Relaxed structures: V(110) on MgF2(101) (rutile structure)

The metal film is strained to fit the substrate, and the learned potential PET-MAD placed it. DFT then relaxed the substrate's upper half and the film's two nearest planes, with the rest of the film rigid.

The interface (48 F, 24 Mg and 52 V atoms), relaxed in r2SCAN+rVV10:
124
Lattice="0 4.6043 0 -16.549 0 0 0 0 28.7065" pbc="T T F"
F -15.551 3.222 5.502
F -10.035 3.222 5.502
F -4.519 3.222 5.502
F -12.792 3.686 5.5
F -7.276 3.686 5.5
F -1.76 3.686 5.5
Mg -11.571 2.434 6.284
Mg -6.055 2.434 6.284
Mg -0.538 2.434 6.284
Mg -14.328 4.47 6.286
Mg -8.812 4.47 6.286
Mg -3.295 4.47 6.286
F -15.969 0.9 6.948
F -10.453 0.9 6.948
F -4.936 0.9 6.948
F -13.21 1.402 6.948
F -7.694 1.402 6.948
F -2.177 1.402 6.948
F -11.699 3.208 8.078
F -6.182 3.208 8.078
F -0.666 3.208 8.078
F -14.456 3.697 8.079
F -8.939 3.697 8.079
F -3.423 3.697 8.079
Mg -16.056 0.027 8.784
Mg -10.54 0.027 8.784
Mg -5.024 0.027 8.784
Mg -13.298 2.274 8.786
Mg -7.782 2.274 8.786
Mg -2.265 2.274 8.786
F -12.131 0.908 9.56
F -6.615 0.908 9.56
F -1.098 0.908 9.56
F -14.889 1.394 9.56
F -9.373 1.394 9.56
F -3.857 1.394 9.56
F -13.37 3.179 10.567
F -7.833 3.185 10.573
F -2.334 3.191 10.579
F -16.125 3.712 10.576
F -10.601 3.707 10.557
F -5.085 3.713 10.575
Mg -6.692 0.009 11.334
Mg -14.986 2.277 11.325
Mg -9.449 2.295 11.323
Mg -3.938 2.293 11.337
Mg -12.21 4.598 11.304
Mg -1.181 4.601 11.34
F -13.832 0.854 12.067
F -8.305 0.879 12.083
F -11.06 1.402 12.077
F -0.05 1.404 12.128
F -2.776 0.901 12.16
F -5.511 1.389 12.16
F -15.039 3.148 13.103
F -9.539 3.224 13.083
F -4.013 3.222 13.099
F -12.291 3.657 13.05
F -6.752 3.717 13.105
F -1.244 3.676 13.11
Mg -11.144 2.341 13.845
Mg -13.881 4.505 13.819
Mg -0.092 2.327 13.939
Mg -5.605 2.371 13.92
Mg -2.844 4.537 13.915
Mg -8.376 4.553 13.879
F -15.428 0.857 14.52
F -9.92 0.994 14.521
F -12.659 1.266 14.492
F -7.233 1.425 14.483
F -1.657 1.321 14.74
F -4.335 0.995 14.848
V -15.18 0.642 16.533
V -12.602 1.042 16.51
V -10.012 1.221 16.542
V -7.464 1.646 16.487
V -1.174 0.247 16.642
V -2.316 2.446 16.627
V -3.742 4.418 16.738
V -4.918 2.045 16.779
V -6.297 4.088 16.837
V -13.86 3.157 16.876
V -11.328 3.45 16.916
V -8.758 3.695 16.929
V -16.375 2.779 16.994
V -10.68 0.061 18.911
V -8.133 0.399 18.899
V -5.584 0.761 18.912
V -3.043 1.133 18.874
V -0.528 1.475 18.915
V -14.495 1.856 18.897
V -11.954 2.199 18.897
V -9.407 2.516 18.919
V -6.851 2.883 18.904
V -4.305 3.246 18.907
V -1.788 3.619 18.89
V -15.781 3.979 18.928
V -13.231 4.335 18.901
V -1.137 0.236 21.078
V -15.14 0.59 21.078
V -12.594 0.944 21.078
V -10.048 1.299 21.078
V -7.502 1.653 21.078
V -4.956 2.007 21.078
V -2.41 2.361 21.078
V -16.413 2.715 21.078
V -13.867 3.069 21.078
V -11.321 3.424 21.078
V -8.775 3.778 21.078
V -6.229 4.132 21.078
V -3.683 4.486 21.078
V -10.685 0.059 23.182
V -8.139 0.413 23.182
V -5.593 0.767 23.182
V -3.047 1.122 23.182
V -0.501 1.476 23.182
V -14.504 1.83 23.182
V -11.958 2.184 23.182
V -9.412 2.538 23.182
V -6.866 2.892 23.182
V -4.32 3.247 23.182
V -1.774 3.601 23.182
V -15.777 3.955 23.182
V -13.23 4.309 23.182

The substrate's slab alone (48 F and 24 Mg atoms), relaxed in r2SCAN+rVV10:
72
Lattice="0 4.6043 0 -16.549 0 0 0 0 28.7065" pbc="T T F"
F -15.551 3.222 5.502
F -10.035 3.222 5.502
F -4.519 3.222 5.502
F -12.792 3.686 5.5
F -7.276 3.686 5.5
F -1.76 3.686 5.5
Mg -11.571 2.434 6.284
Mg -6.055 2.434 6.284
Mg -0.538 2.434 6.284
Mg -14.328 4.47 6.286
Mg -8.812 4.47 6.286
Mg -3.295 4.47 6.286
F -15.969 0.9 6.948
F -10.453 0.9 6.948
F -4.936 0.9 6.948
F -13.21 1.402 6.948
F -7.694 1.402 6.948
F -2.177 1.402 6.948
F -11.699 3.208 8.078
F -6.182 3.208 8.078
F -0.666 3.208 8.078
F -14.456 3.697 8.079
F -8.939 3.697 8.079
F -3.423 3.697 8.079
Mg -16.056 0.027 8.784
Mg -10.54 0.027 8.784
Mg -5.024 0.027 8.784
Mg -13.298 2.274 8.786
Mg -7.782 2.274 8.786
Mg -2.265 2.274 8.786
F -12.131 0.908 9.56
F -6.615 0.908 9.56
F -1.098 0.908 9.56
F -14.889 1.394 9.56
F -9.373 1.394 9.56
F -3.857 1.394 9.56
F -13.373 3.21 10.561
F -7.857 3.21 10.561
F -2.34 3.21 10.561
F -16.131 3.696 10.561
F -10.615 3.696 10.561
F -5.098 3.696 10.561
Mg -14.965 2.33 11.335
Mg -9.449 2.33 11.335
Mg -3.933 2.33 11.335
Mg -12.206 4.577 11.334
Mg -6.69 4.577 11.334
Mg -1.173 4.577 11.334
F -13.809 0.906 12.041
F -8.292 0.906 12.041
F -2.776 0.906 12.041
F -11.05 1.397 12.043
F -5.534 1.397 12.043
F -0.017 1.397 12.043
F -15.05 3.2 13.174
F -9.534 3.2 13.174
F -4.018 3.2 13.174
F -12.291 3.71 13.174
F -6.775 3.71 13.174
F -1.258 3.71 13.174
Mg -13.933 0.135 13.835
Mg -8.417 0.135 13.835
Mg -2.9 0.135 13.835
Mg -11.174 2.171 13.835
Mg -5.658 2.171 13.835
Mg -0.142 2.171 13.835
F -15.473 0.914 14.618
F -9.957 0.914 14.618
F -4.441 0.914 14.618
F -12.716 1.392 14.618
F -7.2 1.392 14.618
F -1.684 1.392 14.618

The strained film alone (52 V atoms), relaxed in r2SCAN+rVV10:
52
Lattice="0 4.6043 0 -16.549 0 0 0 0 28.7065" pbc="T T F"
V -3.253 0.162 16.778
V -0.707 0.516 16.778
V -14.709 0.87 16.778
V -12.164 1.225 16.778
V -9.617 1.579 16.778
V -7.072 1.933 16.778
V -4.525 2.287 16.778
V -1.98 2.641 16.778
V -15.982 2.995 16.778
V -13.437 3.35 16.778
V -10.89 3.704 16.778
V -8.345 4.058 16.778
V -5.798 4.412 16.778
V -10.254 0.338 18.892
V -7.708 0.692 18.892
V -5.163 1.047 18.892
V -2.617 1.401 18.892
V -0.071 1.755 18.892
V -14.073 2.109 18.892
V -11.527 2.463 18.892
V -8.982 2.817 18.892
V -6.436 3.172 18.892
V -3.89 3.526 18.892
V -1.344 3.88 18.892
V -15.347 4.234 18.892
V -12.8 4.588 18.892
V -3.254 0.159 21.059
V -0.708 0.513 21.059
V -14.711 0.868 21.059
V -12.165 1.222 21.059
V -9.619 1.576 21.059
V -7.073 1.93 21.059
V -4.527 2.284 21.059
V -1.981 2.639 21.059
V -15.984 2.993 21.059
V -13.438 3.347 21.059
V -10.892 3.701 21.059
V -8.346 4.055 21.059
V -5.8 4.409 21.059
V -10.255 0.336 23.164
V -7.709 0.691 23.164
V -5.163 1.045 23.164
V -2.617 1.399 23.164
V -0.071 1.753 23.164
V -14.074 2.107 23.164
V -11.528 2.461 23.164
V -8.982 2.816 23.164
V -6.436 3.17 23.164
V -3.89 3.524 23.164
V -1.344 3.878 23.164
V -15.347 4.232 23.164
V -12.801 4.586 23.164
